Relaxed structures: P6/mmm NbAu2(11-20) on P-3m1 SrMg2As2(10-11)

5 cells of NbAu2(11-20) on 3 of SrMg2As2(10-11), with [1-101] along [2-1-1-3]; the film is strained by +3.2% and −3.3% in the plane and +0.5% along its normal. The learned potential PET-MAD placed the film on the substrate, for up to three pairs of terminations. DFT then relaxed up to 6 Å on each side of the interface, with the rest of the substrate held and the rest of the film rigid, and the same atoms of each slab alone.

The interface (36 As, 50 Au, 36 Mg, 25 Nb and 18 Sr atoms), relaxed in r2SCAN+rVV10:
165
Lattice="2.201 8.3142 0 -13.2059 0 0 0 0 43.2" pbc="T T F"
Mg -11.007 4.292 6.57
Mg -6.605 4.292 6.57
Mg -2.203 4.292 6.57
As -8.805 5.594 6.982
As -4.403 5.594 6.982
As -0.001 5.594 6.982
Sr -11.007 7.932 7.248
Sr -6.605 7.932 7.248
Sr -2.203 7.932 7.248
As -11.007 1.861 7.481
As -6.605 1.861 7.481
As -2.203 1.861 7.481
Mg -8.805 3.102 8.32
Mg -4.403 3.102 8.32
Mg -0.001 3.102 8.32
Mg -8.805 6.01 9.627
Mg -4.403 6.01 9.627
Mg -0.001 6.01 9.627
As -11.007 7.331 10.375
As -6.605 7.331 10.375
As -2.203 7.331 10.375
Sr -11.007 1.328 10.648
Sr -6.605 1.328 10.648
Sr -2.203 1.328 10.648
As -8.805 3.625 10.917
As -4.403 3.625 10.917
As -0.001 3.625 10.917
Mg -11.005 4.927 11.639
Mg -6.603 4.927 11.639
Mg -2.201 4.927 11.639
Mg -11.005 7.78 13.027
Mg -6.603 7.78 13.027
Mg -2.201 7.78 13.027
As -11.005 0.765 13.786
As -6.603 0.765 13.786
As -2.201 0.765 13.786
Sr -8.804 3.07 14.027
Sr -4.402 3.07 14.027
Sr 0 3.07 14.027
As -11.005 5.376 14.267
As -6.603 5.376 14.267
As -2.201 5.376 14.267
Mg -8.804 6.675 15.027
Mg -4.402 6.675 15.027
Mg 0 6.675 15.027
Mg -11.005 1.213 16.415
Mg -6.603 1.213 16.415
Mg -2.201 1.213 16.415
As -8.804 2.513 17.174
As -4.402 2.513 17.174
As 0 2.513 17.174
Sr -11.005 4.818 17.415
Sr -6.603 4.818 17.415
Sr -2.201 4.818 17.415
As -8.804 7.124 17.655
As -4.402 7.124 17.655
As 0 7.124 17.655
Mg -8.804 0.109 18.414
Mg -4.402 0.109 18.414
Mg 0 0.109 18.414
Mg -8.804 2.961 19.802
Mg -4.402 2.961 19.802
Mg 0 2.961 19.802
As -6.602 4.297 20.494
As -10.992 4.215 20.586
As -2.214 4.245 20.58
Sr -0.006 6.586 20.73
Sr -8.8 6.583 20.786
Sr -4.399 6.571 20.854
As -8.83 0.552 21.055
As -4.375 0.559 21.054
As -0.004 0.579 21.082
Mg -6.598 1.845 21.679
Mg -11.019 1.837 21.841
Mg -2.197 1.878 21.865
Mg -6.59 4.721 23.113
Mg -10.996 4.812 23.15
Mg -2.216 4.846 23.179
As 0.016 6.116 23.704
As -8.799 6.018 23.877
As -4.416 5.996 24.11
As -6.629 2.273 24.196
Sr 2.15 8.235 24.249
Sr -6.55 8.312 24.248
Sr -2.213 8.3 24.338
As -2.102 2.406 24.668
As -11.14 2.231 24.916
Mg -4.493 3.549 24.921
Mg 0.002 3.945 24.995
Mg -8.644 3.66 25.119
Au -8.794 6.252 26.535
Au -2.394 0.901 26.989
Au -6.079 0.194 27.079
Au -6.8 4.329 27.082
Nb -4.219 5.652 27.116
Au -1.652 6.867 27.057
Au -8.215 1.905 27.199
Au -10.337 3.82 27.162
Au 0.568 5.324 27.172
Au -11.124 7.608 27.199
Nb -10.804 0.704 27.294
Nb 0.25 2.223 27.309
Au -4.665 2.522 27.285
Nb -2.149 3.951 27.281
Nb -6.336 7.201 27.476
Au -8.385 6.839 29.342
Nb -4.24 0.574 29.443
Au -1.709 1.947 29.443
Au -11.148 2.581 29.474
Nb -8.598 3.859 29.499
Au -0.199 4.159 29.519
Au -6.079 5.288 29.523
Nb -10.872 5.573 29.485
Au -2.336 5.87 29.494
Nb 0.188 7.297 29.468
Au -4.544 7.501 29.547
Au -12.643 0.366 29.565
Au -9.026 0.791 29.562
Nb -6.428 2.252 29.562
Au -3.852 3.678 29.558
Au -6.045 0.303 31.834
Nb -10.822 0.592 31.835
Au -2.407 0.892 31.835
Au -8.246 1.966 31.834
Nb 0.183 2.255 31.835
Au -4.608 2.555 31.835
Au -10.447 3.629 31.834
Nb -2.018 3.918 31.835
Au -6.809 4.218 31.835
Au 0.558 5.292 31.834
Nb -4.219 5.581 31.835
Au -9.01 5.881 31.835
Au -1.643 6.954 31.834
Nb -6.42 7.243 31.835
Au 1.995 7.543 31.835
Au -12.678 0.305 34.142
Au -8.972 0.883 34.143
Au -1.673 1.968 34.142
Au -11.173 2.546 34.143
Au -3.874 3.63 34.142
Au -0.168 4.209 34.143
Au -6.075 5.293 34.142
Au -2.369 5.872 34.143
Au -8.276 6.956 34.142
Au -4.57 7.535 34.143
Nb -4.219 0.592 34.25
Nb -6.42 2.255 34.25
Nb -8.621 3.918 34.25
Nb -10.822 5.581 34.25
Nb 0.183 7.244 34.25
Nb -10.821 0.596 36.279
Nb 0.184 2.258 36.279
Nb -2.017 3.921 36.279
Nb -4.218 5.584 36.279
Nb -6.419 7.247 36.279
Au -6.04 0.185 36.627
Au -2.4 1.005 36.627
Au -8.241 1.847 36.627
Au -4.601 2.668 36.627
Au -10.442 3.51 36.627
Au -6.802 4.331 36.627
Au 0.564 5.173 36.627
Au -9.003 5.994 36.627
Au -1.638 6.836 36.627
Au 2.002 7.657 36.627

The strained slab of P6/mmm NbAu2(11-20) alone (50 Au and 25 Nb atoms), relaxed in r2SCAN+rVV10:
75
Lattice="2.201 8.3142 0 -13.2059 0 0 0 0 23.04" pbc="T T F"
Au -6.024 0.239 6.735
Au -2.429 1.03 6.735
Au -8.226 1.902 6.734
Au -4.63 2.693 6.734
Au -10.427 3.564 6.734
Au -6.832 4.356 6.735
Au 0.578 5.228 6.734
Au -9.032 6.019 6.734
Au -1.623 6.89 6.734
Au 1.973 7.682 6.735
Nb -10.829 0.633 7.072
Nb 0.174 2.298 7.072
Nb -2.026 3.96 7.072
Nb -4.226 5.622 7.072
Nb -6.429 7.287 7.072
Nb -4.228 0.636 9.107
Nb -6.429 2.299 9.105
Nb -8.63 3.961 9.106
Nb -10.831 5.625 9.105
Nb 0.174 7.287 9.105
Au -12.703 0.359 9.204
Au -8.957 0.91 9.205
Au -1.698 2.022 9.205
Au -11.158 2.573 9.205
Au -3.9 3.685 9.204
Au -0.153 4.236 9.205
Au -6.1 5.348 9.204
Au -2.354 5.899 9.205
Au -8.301 7.011 9.204
Au -4.555 7.561 9.205
Au -6.052 0.345 11.52
Nb -10.829 0.634 11.521
Au -2.414 0.934 11.521
Au -8.253 2.008 11.52
Nb 0.176 2.297 11.521
Au -4.615 2.597 11.521
Au -10.454 3.671 11.52
Nb -2.025 3.96 11.521
Au -6.816 4.26 11.521
Au 0.551 5.334 11.52
Nb -4.226 5.623 11.521
Au -9.017 5.923 11.521
Au -1.65 6.997 11.52
Nb -6.427 7.286 11.521
Au 1.988 7.586 11.521
Au -12.686 0.347 13.829
Au -8.979 0.926 13.829
Au -1.681 2.01 13.829
Au -11.18 2.589 13.829
Au -3.882 3.673 13.829
Au -0.175 4.252 13.829
Au -6.083 5.335 13.829
Au -2.376 5.914 13.829
Au -8.284 6.998 13.829
Au -4.577 7.577 13.829
Nb -4.226 0.635 13.936
Nb -6.427 2.298 13.936
Nb -8.628 3.96 13.936
Nb -10.829 5.623 13.936
Nb 0.176 7.286 13.936
Nb -10.828 0.638 15.965
Nb 0.177 2.301 15.965
Nb -2.024 3.964 15.965
Nb -4.225 5.626 15.965
Nb -6.426 7.289 15.965
Au -6.047 0.227 16.313
Au -2.407 1.048 16.314
Au -8.248 1.89 16.313
Au -4.608 2.711 16.314
Au -10.449 3.553 16.313
Au -6.809 4.373 16.314
Au 0.556 5.216 16.313
Au -9.01 6.036 16.314
Au -1.645 6.878 16.313
Au 1.995 7.699 16.314
